Relaxed surfaces of LaNi2Zn3 (P6/mmm)

Miller indices refer to the conventional cell with roughly a = 8.9 Å, c = 4.2 Å. A slab's termination, or an adsorbate's site, needn't be the most stable one. Unless it was free, the lattice is the bulk crystal's, which may come from another functional.

A (10-10) slab (6 La, 12 Ni and 18 Zn atoms), relaxed in RPBE with the first 22 atoms held:
36
Lattice="8.4987 0 0 0 9.1663 0 0 0 23.5783" pbc="T T F"
Zn 0 6.845 6.62
Zn 4.249 6.845 6.62
La 2.125 0.04 7.915
La 6.374 0.04 7.915
Ni 0 4.564 7.889
Ni 4.249 4.564 7.889
Zn 2.125 3.258 8.194
Zn 6.374 3.258 8.194
Zn 2.125 5.89 8.235
Zn 6.374 5.89 8.235
Ni 0 2.056 8.937
Ni 4.249 2.056 8.937
Ni 0 7.151 9.027
Ni 4.249 7.151 9.027
Zn 0 0.032 10.539
Zn 4.249 0.032 10.539
Zn 2.125 1.819 10.539
Zn 6.374 1.819 10.539
La 0 4.516 10.539
La 4.249 4.516 10.539
Zn 2.125 7.358 10.539
Zn 6.374 7.358 10.539
Ni 0 2.058 12.139
Ni 4.249 2.058 12.142
Ni 0 7.158 12.064
Ni 4.25 7.162 12.068
Zn 2.123 3.262 12.882
Zn 6.376 3.262 12.883
Zn 2.125 5.89 12.852
Zn 6.373 5.891 12.852
La 2.123 0.05 13.159
La 6.375 0.05 13.158
Ni 0 4.567 13.187
Ni 4.249 4.56 13.181
Zn -0.001 6.836 14.462
Zn 4.248 6.838 14.467
